Relaxed structures from a DFT study of these cases:
- the reaction O-H* + HfCp(NMe2)3 → O-Hf(NMe2)3* + CpH (HfCp(NMe2)3 = (cyclopentadienyl)tris(dimethylamido)hafnium) on methylated amorphous SiO2 (a model of SiOCH), with 2.8 Si-CH3 and 1.4 OH per nm²
- the reaction O-H* + HfCp(NMe2)3 → O-Hf(C5H5)(NMe2)2* + HNMe2 (HfCp(NMe2)3 = (cyclopentadienyl)tris(dimethylamido)hafnium) on methylated amorphous SiO2 (a model of SiOCH), with 2.8 Si-CH3 and 1.4 OH per nm²
- (cyclopentadienyl)tris(dimethylamido)hafnium adsorbed on methylated amorphous SiO2 (a model of SiOCH), with 2.8 Si-CH3 and 1.4 OH per nm²

They can include metastable forms and reference structures, such as a clean host or a free molecule. Learned potentials proposed many of the starting structures, and made any amorphous part.

A slab (C15H43HfN3O56Si29), relaxed in r2SCAN+rVV10 with the first 34 atoms held:
147
Lattice="12.0481 0 0 -0.1842 12.0409 0 0 0 32.5" pbc="T T F"
H 6.495 8.504 6
H 1.397 2.37 6.221
H 5.891 4.253 6.189
H 11.44 11.547 6.236
O 0.269 11.59 6.618
O 0.771 2.226 6.933
O 8.161 3.645 7.092
H 10.634 4.226 7.212
Si 6.606 3.958 7.436
Si 6.571 8.685 7.449
Si 0.771 0.764 7.654
O 7.192 10.182 7.744
H 2.94 4.14 7.884
Si 9.444 3.98 8.027
O 5.941 2.668 8.148
O 7.549 7.546 8.092
O 5.076 8.57 8.086
O 2.237 0.405 8.21
O 6.488 5.182 8.481
O 9.145 0.083 8.704
O 11.695 0.874 8.784
O 9.067 5.368 8.81
O 3.884 10.753 8.875
O 9.703 2.679 8.951
Si 7.654 6.183 8.968
Si 7.948 10.878 9
Si 3.326 0.06 9.346
Si 10.2 1.178 9.301
Si 4.285 9.267 9.312
O 8.806 9.659 9.647
O 2.968 8.441 9.835
O 6.863 11.426 10.101
O 5.329 9.28 10.562
O 2.308 11.819 10.685
Si 3.014 4.298 9.329
O 3.01 5.893 9.461
O 4.471 1.165 9.661
Si 5.365 2.516 9.67
O 4.383 3.748 9.988
O 1.803 3.597 10.149
O 7.309 6.462 10.517
Si 2.849 7.021 10.574
O 6.528 2.627 10.813
O 10.322 1.089 10.903
Si 9.201 9.486 11.215
O 1.405 6.79 11.281
O 11.723 3.265 11.527
O 10.674 10.04 11.499
O 4.137 7.025 11.576
Si 1.294 3.313 11.663
O 9.021 7.971 11.719
Si 7.09 11.47 11.714
Si 10.457 2.344 11.917
O 9.029 3.165 11.852
Si 4.97 8.394 11.913
Si 7.574 2.415 12.038
Si 7.678 7.092 11.952
Si 2.005 0.293 12.133
O 7.929 0.849 12.062
O 8.17 10.35 12.098
O 1.964 1.928 12.213
O 0.317 11.832 12.345
O 6.409 7.96 12.517
O 1.682 4.573 12.641
Si 1.156 6.121 12.744
O 5.86 11.265 12.742
Si 11.42 10.622 12.808
O 3.971 9.237 12.86
O 8.01 5.968 13.039
O 0.249 9.363 13.321
O 2.741 11.609 13.257
O 10.74 1.846 13.407
O 11.696 6.127 13.351
O 7.075 2.76 13.543
O 1.929 7.176 13.728
H 9.217 3.874 13.768
Si 3.36 10.272 13.948
O 10.4 11.268 13.906
Si 1.131 8.474 14.348
Si 5.967 11.245 14.407
Si 10.338 0.742 14.524
O 9.168 4.28 14.642
Si 8.504 5.772 14.579
H 7.09 9.121 14.692
H 8.286 10.411 14.733
O 8.77 1.009 14.838
O 6.217 0.724 14.93
Si 7.375 1.859 14.911
Si 11.306 6.465 14.933
O 2.266 9.496 14.881
O 4.539 10.69 14.945
O 9.718 6.804 14.967
C 7.283 10.135 15.047
H 6.233 5.464 15.436
O 0.08 7.824 15.395
H 11.443 4.136 15.723
C 7.101 6.056 15.731
H 6.816 7.109 15.701
H 1.891 0.005 15.811
O 11.27 1.022 15.783
C 11.837 5.1 16.047
H 0.881 5.051 16.071
H 7.24 10.13 16.139
H 1.274 2.518 16.409
H 11.001 10.114 16.424
C 7.22 2.761 16.503
H 11.413 0.427 16.605
C 2.328 0.575 16.616
H 6.291 3.331 16.55
H 8.062 3.416 16.705
H 7.357 5.809 16.762
C 2.003 1.918 16.932
H 0.642 10.195 16.951
H 11.495 5.288 17.068
H 7.171 1.997 17.283
C 11.656 10.273 17.294
C 3.299 0.129 17.537
H 3.563 11.188 17.551
H 9.323 11.513 17.567
N 11.41 11.568 17.921
C 2.779 2.304 18.049
H 11.474 9.441 17.988
H 11.508 2.77 18.088
C 3.569 1.194 18.432
C 10.034 11.638 18.398
H 2.751 3.265 18.542
Hf 1.15 0.557 18.837
H 10.023 0.562 18.867
H 9.815 10.847 19.131
C 11.511 2.991 19.161
H 4.257 1.17 19.264
H -0.061 3.974 19.299
H 10.459 3.087 19.469
N 0.138 1.95 19.912
H 3.722 11.076 20.057
N 1.648 11.31 20.242
H 2.853 9.598 20.497
C 2.888 10.689 20.639
H 11.635 11.238 20.72
H 0.418 9.678 20.828
C 0.532 10.758 20.999
C 0.112 2.21 21.333
H 0.585 3.174 21.577
H 11.129 2.252 21.715
H 3.102 10.867 21.703
H 0.646 1.429 21.876
H 0.666 10.913 22.079

A slab (C15H43HfN3O56Si29), relaxed in r2SCAN+rVV10 with the first 34 atoms held:
147
Lattice="12.0481 0 0 -0.1842 12.0409 0 0 0 32.5" pbc="T T F"
H 6.495 8.504 6
H 1.397 2.37 6.221
H 5.891 4.253 6.189
H 11.44 11.547 6.236
O 0.269 11.59 6.618
O 0.771 2.226 6.933
O 8.161 3.645 7.092
H 10.634 4.226 7.212
Si 6.606 3.958 7.436
Si 6.571 8.685 7.449
Si 0.771 0.764 7.654
O 7.192 10.182 7.744
H 2.94 4.14 7.884
Si 9.444 3.98 8.027
O 5.941 2.668 8.148
O 7.549 7.546 8.092
O 5.076 8.57 8.086
O 2.237 0.405 8.21
O 6.488 5.182 8.481
O 9.145 0.083 8.704
O 11.695 0.874 8.784
O 9.067 5.368 8.81
O 3.884 10.753 8.875
O 9.703 2.679 8.951
Si 7.654 6.183 8.968
Si 7.948 10.878 9
Si 3.326 0.06 9.346
Si 10.2 1.178 9.301
Si 4.285 9.267 9.312
O 8.806 9.659 9.647
O 2.968 8.441 9.835
O 6.863 11.426 10.101
O 5.329 9.28 10.562
O 2.308 11.819 10.685
Si 3.009 4.296 9.33
O 3.002 5.891 9.462
O 4.473 1.165 9.663
Si 5.364 2.519 9.667
O 4.377 3.746 9.988
O 1.798 3.592 10.151
O 7.311 6.465 10.516
Si 2.847 7.021 10.576
O 6.539 2.649 10.796
O 10.322 1.086 10.904
Si 9.195 9.495 11.221
O 1.404 6.787 11.285
O 11.729 3.246 11.55
O 10.662 10.057 11.519
O 4.137 7.024 11.574
Si 1.299 3.305 11.668
O 9.02 7.977 11.722
Si 7.083 11.477 11.714
Si 10.465 2.323 11.94
O 9.043 3.156 11.882
Si 4.973 8.391 11.912
O 7.92 0.86 12.038
Si 7.572 2.425 12.027
Si 7.68 7.093 11.951
Si 2.009 0.29 12.134
O 8.161 10.357 12.103
O 1.979 1.925 12.22
O 0.316 11.842 12.345
O 6.411 7.96 12.517
O 1.684 4.567 12.643
Si 1.152 6.112 12.744
O 5.853 11.285 12.745
Si 11.431 10.626 12.821
O 3.984 9.238 12.861
O 8.007 5.964 13.032
O 11.691 6.118 13.35
O 0.277 9.365 13.298
O 2.74 11.598 13.254
O 10.759 1.811 13.429
O 7.035 2.774 13.518
O 1.925 7.157 13.735
H 9.217 3.886 13.751
Si 3.36 10.263 13.95
O 10.447 11.263 13.958
Si 1.136 8.468 14.339
Si 5.947 11.27 14.411
Si 10.283 0.727 14.542
O 9.157 4.277 14.633
Si 8.496 5.772 14.575
O 8.697 0.979 14.735
H 7.042 9.146 14.721
H 8.266 10.41 14.735
O 6.158 0.756 14.929
Si 7.338 1.87 14.88
Si 11.296 6.476 14.928
O 2.284 9.463 14.874
O 9.708 6.808 14.956
O 4.526 10.703 14.95
C 7.26 10.161 15.059
H 6.217 5.501 15.432
O 0.06 7.845 15.377
H 1.428 11.934 15.525
C 7.1 6.067 15.73
H 6.84 7.128 15.713
H 11.431 4.16 15.754
H 1.632 2.299 15.944
O 10.927 1.027 15.963
H 0.874 5.072 16.07
C 11.831 5.127 16.059
H 7.225 10.17 16.152
H 11.812 0.886 16.415
C 7.248 2.768 16.479
H 6.385 3.432 16.519
C 1.593 11.784 16.603
H 8.147 3.337 16.7
H 7.356 5.806 16.758
H 10.017 9.751 16.816
H 2.679 11.748 16.759
H 1.176 10.813 16.872
C 1.744 2.091 17.019
H 11.502 5.338 17.08
H 2.821 2.1 17.236
H 7.111 2.011 17.255
N 1.147 0.812 17.373
H 9.417 11.281 17.452
H 1.276 2.907 17.569
C 9.841 10.32 17.741
H 11.848 8.631 17.838
H 10.91 2.939 17.883
H 9.088 9.765 18.323
N 11.076 10.488 18.487
H 9.096 1.109 18.553
C 10.86 2.427 18.832
C 11.654 9.183 18.769
Hf 0.076 0.209 19.053
H 3.226 0.261 19.13
C 9.904 1.45 19.181
H 0.549 9.283 19.307
H 10.972 8.566 19.375
C 11.756 2.57 19.917
H 0.564 3.229 19.956
H 3.386 10.866 20.107
C 2.828 11.813 20.081
N 1.407 11.589 20.227
C 10.208 0.983 20.484
H 3.411 0.406 20.888
C 11.352 1.68 20.94
H 9.661 0.227 21.029
C 1.089 10.949 21.485
H 1.574 9.966 21.57
H 0.01 10.782 21.579
H 11.84 1.547 21.894
H 1.412 11.55 22.35

A slab (C15H43HfN3O56Si29), relaxed in r2SCAN+rVV10 with the first 34 atoms held:
147
Lattice="12.0481 0 0 -0.1842 12.0409 0 0 0 32.5" pbc="T T F"
H 6.495 8.504 6
H 1.397 2.37 6.221
H 5.891 4.253 6.189
H 11.44 11.547 6.236
O 0.269 11.59 6.618
O 0.771 2.226 6.933
O 8.161 3.645 7.092
H 10.634 4.226 7.212
Si 6.606 3.958 7.436
Si 6.571 8.685 7.449
Si 0.771 0.764 7.654
O 7.192 10.182 7.744
H 2.94 4.14 7.884
Si 9.444 3.98 8.027
O 5.941 2.668 8.148
O 7.549 7.546 8.092
O 5.076 8.57 8.086
O 2.237 0.405 8.21
O 6.488 5.182 8.481
O 9.145 0.083 8.704
O 11.695 0.874 8.784
O 9.067 5.368 8.81
O 3.884 10.753 8.875
O 9.703 2.679 8.951
Si 7.654 6.183 8.968
Si 7.948 10.878 9
Si 3.326 0.06 9.346
Si 10.2 1.178 9.301
Si 4.285 9.267 9.312
O 8.806 9.659 9.647
O 2.968 8.441 9.835
O 6.863 11.426 10.101
O 5.329 9.28 10.562
O 2.308 11.819 10.685
Si 3.016 4.298 9.329
O 3.014 5.893 9.463
O 4.473 1.164 9.662
Si 5.367 2.515 9.67
O 4.384 3.747 9.989
O 1.804 3.599 10.149
O 7.306 6.463 10.516
Si 2.849 7.021 10.575
O 6.532 2.628 10.814
O 10.323 1.089 10.903
Si 9.2 9.484 11.214
O 1.404 6.788 11.279
O 11.725 3.262 11.529
O 10.675 10.033 11.489
O 4.134 7.029 11.58
Si 1.296 3.313 11.663
O 9.018 7.969 11.72
Si 7.092 11.47 11.714
Si 10.463 2.338 11.923
O 9.036 3.162 11.862
Si 4.968 8.398 11.915
Si 7.579 2.413 12.038
Si 7.674 7.091 11.951
Si 2.003 0.295 12.131
O 7.934 0.848 12.058
O 8.168 10.348 12.098
O 1.967 1.929 12.213
O 0.313 11.836 12.332
O 6.406 7.961 12.517
O 1.683 4.573 12.642
Si 1.154 6.119 12.742
O 5.861 11.275 12.745
Si 11.424 10.62 12.795
O 3.976 9.245 12.866
O 8.001 5.964 13.036
O 11.693 6.126 13.346
O 0.264 9.366 13.301
O 2.735 11.611 13.258
O 10.753 1.839 13.413
O 7.077 2.752 13.545
O 1.928 7.172 13.727
H 9.228 3.881 13.763
O 10.397 11.258 13.888
Si 3.354 10.276 13.953
Si 1.133 8.476 14.339
Si 5.964 11.247 14.409
Si 10.345 0.728 14.52
O 9.169 4.284 14.639
Si 8.501 5.774 14.575
H 7.075 9.116 14.666
H 8.277 10.399 14.742
O 8.774 0.996 14.828
O 6.222 0.724 14.945
Si 7.388 1.853 14.91
Si 11.299 6.474 14.925
O 2.268 9.489 14.883
O 4.531 10.706 14.948
O 9.71 6.813 14.954
C 7.269 10.122 15.042
H 6.23 5.471 15.435
O 0.07 7.838 15.38
C 7.101 6.055 15.732
H 6.821 7.11 15.71
O 11.269 0.974 15.794
H 11.446 4.155 15.768
H 2.549 0.352 15.863
H 0.879 5.082 16.071
C 11.836 5.13 16.058
H 7.214 10.096 16.133
H 1.653 2.614 16.229
H 10.829 10.076 16.316
C 7.255 2.759 16.503
H 11.262 0.388 16.634
H 6.348 3.361 16.552
H 8.117 3.391 16.7
H 7.359 5.801 16.761
H 0.46 10.362 16.778
C 2.833 0.328 16.925
H 3.873 0.684 16.986
H 11.507 5.347 17.077
C 11.494 10.251 17.173
H 2.637 11.323 17.242
H 7.189 2 17.286
C 1.996 2.522 17.27
H 3.025 2.908 17.317
H 9.034 11.247 17.506
N 1.934 1.145 17.715
H 11.466 9.341 17.79
H 11.195 2.241 17.871
H 1.37 3.167 17.888
N 11.099 11.442 17.915
C 9.72 11.321 18.364
C 10.978 2.64 18.869
H 11.268 3.7 18.86
H 9.612 0.151 18.954
H 9.888 2.593 19.007
H 2.065 9.716 19.035
H 9.564 10.424 18.982
Hf 0.676 0.379 19.111
C 1.727 10.378 19.82
N 11.679 1.909 19.918
H 3.421 11.807 20.036
H 11.754 9.572 20.302
C 2.444 11.477 20.35
C 0.48 10.3 20.49
C 11.382 2.464 21.216
C 1.817 0.046 21.335
H 11.665 3.525 21.268
H 10.306 2.407 21.44
C 0.425 11.35 21.429
H 2.077 0.921 21.912
H 11.92 1.935 22
H 11.641 11.573 22.079

A slab (C15H43HfN3O56Si29), relaxed in r2SCAN+rVV10 with the first 34 atoms held:
147
Lattice="12.0481 0 0 -0.1842 12.0409 0 0 0 32.5" pbc="T T F"
H 6.495 8.504 6
H 1.397 2.37 6.221
H 5.891 4.253 6.189
H 11.44 11.547 6.236
O 0.269 11.59 6.618
O 0.771 2.226 6.933
O 8.161 3.645 7.092
H 10.634 4.226 7.212
Si 6.606 3.958 7.436
Si 6.571 8.685 7.449
Si 0.771 0.764 7.654
O 7.192 10.182 7.744
H 2.94 4.14 7.884
Si 9.444 3.98 8.027
O 5.941 2.668 8.148
O 7.549 7.546 8.092
O 5.076 8.57 8.086
O 2.237 0.405 8.21
O 6.488 5.182 8.481
O 9.145 0.083 8.704
O 11.695 0.874 8.784
O 9.067 5.368 8.81
O 3.884 10.753 8.875
O 9.703 2.679 8.951
Si 7.654 6.183 8.968
Si 7.948 10.878 9
Si 3.326 0.06 9.346
Si 10.2 1.178 9.301
Si 4.285 9.267 9.312
O 8.806 9.659 9.647
O 2.968 8.441 9.835
O 6.863 11.426 10.101
O 5.329 9.28 10.562
O 2.308 11.819 10.685
Si 2.99 4.295 9.345
O 2.977 5.89 9.502
O 4.478 1.161 9.665
Si 5.368 2.517 9.672
O 4.364 3.735 9.992
O 1.77 3.618 10.185
O 7.306 6.471 10.514
Si 2.829 7.033 10.605
O 6.554 2.638 10.797
O 10.297 1.054 10.902
Si 9.212 9.494 11.209
O 1.4 6.807 11.353
O 10.696 10.032 11.444
O 4.124 7.044 11.599
O 11.734 3.158 11.662
Si 1.294 3.311 11.709
O 9.02 7.982 11.727
Si 7.093 11.477 11.709
O 9.072 3.117 11.919
Si 7.677 7.1 11.945
Si 4.969 8.408 11.92
Si 10.461 2.216 12.027
Si 7.586 2.434 12.045
Si 2.023 0.322 12.117
O 7.891 0.856 12.116
O 8.191 10.373 12.092
O 2.044 1.954 12.235
O 0.313 11.909 12.261
O 6.411 7.97 12.517
O 1.657 4.584 12.691
Si 11.467 10.656 12.719
O 5.849 11.244 12.717
Si 1.146 6.134 12.82
O 3.991 9.254 12.888
O 7.996 5.961 13.025
O 0.428 9.445 13.129
O 2.75 11.635 13.243
O 10.697 1.632 13.484
O 7.037 2.831 13.518
O 11.702 6.13 13.484
O 1.917 7.199 13.8
O 10.458 11.197 13.861
H 9.285 3.922 13.95
Si 3.374 10.314 13.95
Si 1.155 8.575 14.281
Si 5.973 11.261 14.373
H 1.122 0.824 14.484
H 8.23 10.247 14.526
Si 8.468 5.877 14.58
H 6.942 9.08 14.643
Si 10.288 0.559 14.745
O 9.161 4.406 14.778
O 6.299 0.726 14.888
Si 7.342 1.97 14.908
O 9.638 6.984 14.889
O 2.285 9.551 14.889
O 4.54 10.767 14.949
O 8.819 1.309 14.984
H 0.29 2.897 14.975
Si 11.233 6.695 14.98
C 7.249 10.076 14.964
O -0.026 8.109 15.279
C 0.854 0.499 15.489
H 6.203 5.583 15.474
H 0.614 11.45 15.517
H 6.755 7.251 15.611
C 7.061 6.209 15.714
N 11.616 1.117 15.875
C 11.833 2.566 15.889
H 10.883 3.086 15.947
H 9.237 10.723 16.031
H 7.288 10.084 16.057
H 1.638 0.818 16.176
H 5.845 3.354 16.197
O 9.776 11.505 16.164
H 0.578 5.112 16.257
C 6.838 2.94 16.386
C 11.691 5.649 16.427
H 0.407 2.833 16.747
H 7.505 3.751 16.654
H 10.922 4.935 16.707
H 9.813 9.109 16.677
H 7.33 6.049 16.76
H 6.747 2.267 17.24
H 9.317 2.681 17.343
H 11.856 6.329 17.265
H 2.437 11.207 17.456
H 1.046 10.135 17.692
C 9.868 9.007 17.761
Hf 11.038 0.039 17.921
H 10.365 8.043 17.94
C 9.57 2.103 18.216
H 8.843 8.906 18.16
C 1.63 10.934 18.152
H 7.968 0.557 18.256
H 2.591 1.399 18.418
N 10.609 10.081 18.384
N 0.973 0.035 18.488
C 8.85 0.99 18.704
H 11.432 3.076 18.94
C 1.8 1.051 19.103
C 10.693 2.297 19.05
H 2.11 10.529 19.056
H 1.219 1.92 19.404
H 11.648 8.787 19.691
C 11.001 9.676 19.723
C 9.527 0.494 19.843
H 2.314 0.66 19.995
C 10.669 1.301 20.057
H 11.559 10.468 20.227
H 10.131 9.418 20.35
H 9.05 11.679 20.431
H 11.397 1.171 20.842

A slab (C15H43HfN3O56Si29), relaxed in r2SCAN+rVV10 with the first 34 atoms held:
147
Lattice="12.0481 0 0 -0.1842 12.0409 0 0 0 32.5" pbc="T T F"
H 6.495 8.504 6
H 1.397 2.37 6.221
H 5.891 4.253 6.189
H 11.44 11.547 6.236
O 0.269 11.59 6.618
O 0.771 2.226 6.933
O 8.161 3.645 7.092
H 10.634 4.226 7.212
Si 6.606 3.958 7.436
Si 6.571 8.685 7.449
Si 0.771 0.764 7.654
O 7.192 10.182 7.744
H 2.94 4.14 7.884
Si 9.444 3.98 8.027
O 5.941 2.668 8.148
O 7.549 7.546 8.092
O 5.076 8.57 8.086
O 2.237 0.405 8.21
O 6.488 5.182 8.481
O 9.145 0.083 8.704
O 11.695 0.874 8.784
O 9.067 5.368 8.81
O 3.884 10.753 8.875
O 9.703 2.679 8.951
Si 7.654 6.183 8.968
Si 7.948 10.878 9
Si 3.326 0.06 9.346
Si 10.2 1.178 9.301
Si 4.285 9.267 9.312
O 8.806 9.659 9.647
O 2.968 8.441 9.835
O 6.863 11.426 10.101
O 5.329 9.28 10.562
O 2.308 11.819 10.685
Si 3.013 4.302 9.327
O 3.021 5.897 9.46
O 4.474 1.163 9.663
Si 5.364 2.517 9.668
O 4.375 3.742 9.991
O 1.79 3.614 10.14
O 7.3 6.471 10.511
Si 2.85 7.022 10.577
O 6.536 2.643 10.802
O 10.326 1.091 10.905
Si 9.192 9.493 11.222
O 1.407 6.78 11.28
O 11.727 3.255 11.544
O 10.655 10.058 11.531
O 4.134 7.03 11.582
Si 1.298 3.314 11.655
O 9.017 7.974 11.718
Si 7.081 11.477 11.716
Si 10.467 2.33 11.939
O 9.039 3.157 11.886
Si 7.672 7.097 11.945
Si 4.97 8.398 11.916
O 7.932 0.856 12.036
Si 7.572 2.418 12.032
Si 2.003 0.289 12.128
O 8.15 10.349 12.104
O 1.982 1.926 12.181
O 0.312 11.84 12.342
O 6.409 7.967 12.518
O 1.69 4.565 12.642
Si 1.153 6.111 12.744
Si 11.426 10.629 12.832
O 5.852 11.305 12.753
O 3.987 9.246 12.872
O 7.99 5.958 13.017
O 11.692 6.115 13.343
O 0.262 9.366 13.323
O 2.727 11.598 13.255
O 10.769 1.828 13.432
O 7.035 2.755 13.526
H 9.194 3.899 13.713
O 1.926 7.162 13.73
Si 3.348 10.266 13.958
O 10.449 11.281 13.966
Si 1.127 8.46 14.354
Si 5.943 11.277 14.419
Si 10.301 0.748 14.552
H 1.247 1.696 14.559
O 9.131 4.272 14.604
Si 8.484 5.772 14.558
H 7.031 9.145 14.718
H 8.255 10.408 14.732
O 8.715 0.974 14.752
Si 7.358 1.867 14.896
Si 11.282 6.455 14.923
O 9.695 6.809 14.928
O 2.275 9.464 14.884
O 6.17 0.758 14.96
H 2.956 1.735 15.006
O 4.513 10.724 14.956
C 7.25 10.158 15.059
C 1.951 2.043 15.328
H 1.904 3.131 15.339
H 6.213 5.474 15.399
O 0.064 7.811 15.389
H 11.309 4.129 15.69
C 7.082 6.057 15.708
H 6.802 7.112 15.688
H 0.958 11.675 15.709
H 3.47 5.254 15.887
O 10.978 1.022 15.972
C 11.743 5.068 16.032
H 0.779 4.953 16.091
H 11.905 1.291 16.2
H 7.221 10.166 16.152
H 4.099 3.666 16.339
C 7.307 2.77 16.493
H 6.465 3.459 16.549
H 2.554 11.731 16.465
C 1.699 0.026 16.57
N 1.592 1.484 16.631
H 8.228 3.315 16.685
C 3.746 4.619 16.745
H 7.331 5.798 16.737
H 11.394 5.253 17.052
H 4.595 5.109 17.249
H 7.176 2.017 17.275
H 1.956 6.423 17.424
H 4.661 0.792 17.541
H 1.084 11.607 17.46
N 2.623 4.427 17.638
H 11.086 2.102 18.057
C 2.204 5.692 18.208
Hf 2.124 2.575 18.338
C 4.254 1.175 18.468
H 5.242 3.158 18.675
H 1.318 5.559 18.83
H 2.998 6.142 18.825
C 11.122 2.587 19.031
H 10.464 3.468 18.991
C 4.555 2.419 19.059
H 2.691 11.589 19.116
C 3.299 0.524 19.291
N 0.428 2.97 19.389
H 10.691 1.897 19.772
C 3.784 2.545 20.24
C 3.015 1.367 20.388
C 0.444 3.601 20.693
H 11.852 4.495 20.707
H 3.797 3.39 20.913
H 1.451 3.92 20.97
H 2.32 1.157 21.187
H 0.074 2.925 21.48

A slab (C15H43HfN3O56Si29), relaxed in r2SCAN+rVV10 with the first 34 atoms held:
147
Lattice="12.0481 0 0 -0.1842 12.0409 0 0 0 32.5" pbc="T T F"
H 6.495 8.504 6
H 1.397 2.37 6.221
H 5.891 4.253 6.189
H 11.44 11.547 6.236
O 0.269 11.59 6.618
O 0.771 2.226 6.933
O 8.161 3.645 7.092
H 10.634 4.226 7.212
Si 6.606 3.958 7.436
Si 6.571 8.685 7.449
Si 0.771 0.764 7.654
O 7.192 10.182 7.744
H 2.94 4.14 7.884
Si 9.444 3.98 8.027
O 5.941 2.668 8.148
O 7.549 7.546 8.092
O 5.076 8.57 8.086
O 2.237 0.405 8.21
O 6.488 5.182 8.481
O 9.145 0.083 8.704
O 11.695 0.874 8.784
O 9.067 5.368 8.81
O 3.884 10.753 8.875
O 9.703 2.679 8.951
Si 7.654 6.183 8.968
Si 7.948 10.878 9
Si 3.326 0.06 9.346
Si 10.2 1.178 9.301
Si 4.285 9.267 9.312
O 8.806 9.659 9.647
O 2.968 8.441 9.835
O 6.863 11.426 10.101
O 5.329 9.28 10.562
O 2.308 11.819 10.685
Si 3.01 4.298 9.332
O 3.004 5.893 9.466
O 4.473 1.164 9.663
Si 5.365 2.517 9.668
O 4.38 3.746 9.989
O 1.799 3.601 10.159
O 7.306 6.47 10.514
Si 2.85 7.023 10.58
O 6.539 2.637 10.802
O 10.321 1.084 10.905
Si 9.208 9.486 11.213
O 1.411 6.793 11.296
O 10.684 10.037 11.485
O 11.73 3.247 11.557
O 4.141 7.026 11.576
Si 1.301 3.313 11.676
O 9.02 7.973 11.721
Si 7.093 11.464 11.711
Si 10.467 2.322 11.941
O 9.042 3.149 11.881
Si 7.675 7.096 11.95
Si 4.969 8.398 11.915
Si 7.572 2.418 12.034
Si 2.013 0.296 12.135
O 7.915 0.85 12.061
O 8.188 10.361 12.097
O 1.982 1.931 12.221
O 0.32 11.842 12.341
O 6.41 7.969 12.518
O 1.681 4.575 12.655
O 5.862 11.236 12.732
Si 1.153 6.124 12.758
Si 11.436 10.616 12.792
O 3.963 9.235 12.861
O 7.998 5.96 13.026
O 0.282 9.364 13.286
O 2.747 11.61 13.258
O 10.758 1.807 13.431
O 11.688 6.135 13.353
O 7.049 2.769 13.528
H 9.209 3.884 13.752
O 1.923 7.169 13.754
O 10.418 11.248 13.902
Si 3.351 10.268 13.953
Si 1.128 8.482 14.351
Si 5.971 11.228 14.394
Si 10.288 0.701 14.522
O 9.155 4.28 14.632
Si 8.487 5.772 14.57
H 7.064 9.109 14.74
H 8.286 10.373 14.712
O 8.728 0.997 14.799
O 6.188 0.723 14.886
Si 7.344 1.864 14.894
Si 11.282 6.495 14.929
O 9.692 6.816 14.946
O 2.263 9.498 14.888
O 4.541 10.684 14.94
C 7.284 10.131 15.053
H 6.22 5.447 15.424
O 0.044 7.865 15.38
H 3.985 1.004 15.641
C 7.081 6.049 15.717
H 6.785 7.1 15.685
H 2.707 3.333 15.847
H 11.4 4.184 15.777
O 11.014 0.903 15.941
H 0.863 5.078 16.032
H 11.964 0.841 16.079
C 11.82 5.148 16.058
H 7.263 10.168 16.146
C 3.136 1.199 16.277
C 2.461 2.434 16.392
C 7.17 2.766 16.478
H 6.247 3.349 16.504
H 8.014 3.415 16.693
H 7.338 5.809 16.749
H 11.53 5.373 17.087
C 2.516 0.276 17.153
H 4.331 5.594 17.234
H 5.027 11.709 17.198
H 7.088 2.019 17.271
H 2.62 11.286 17.294
C 1.43 2.287 17.35
H 2.708 4.939 17.529
H 0.738 3.05 17.673
C 1.462 0.947 17.821
C 3.673 5.142 17.993
H 6.578 11.892 18.028
C 5.497 11.737 18.177
H 0.801 0.524 18.564
N 4.245 3.942 18.561
H 6.212 4.732 18.598
H 5.385 10.743 18.64
Hf 3.545 2.026 18.679
H 3.511 5.908 18.767
N 5.108 0.732 19.01
C 5.476 4.26 19.264
H 5.941 3.362 19.677
H 5.293 4.959 20.095
H 6.846 0.994 20.196
C 5.78 0.74 20.3
H 2.649 0.018 20.639
N 2.779 2.117 20.564
H 2.759 4.191 20.838
H 5.548 11.79 20.778
H 5.321 1.461 20.979
C 2.351 0.897 21.218
C 2.414 3.284 21.335
H 1.258 0.858 21.352
H 1.324 3.363 21.475
H 2.804 0.799 22.216
H 2.861 3.254 22.341
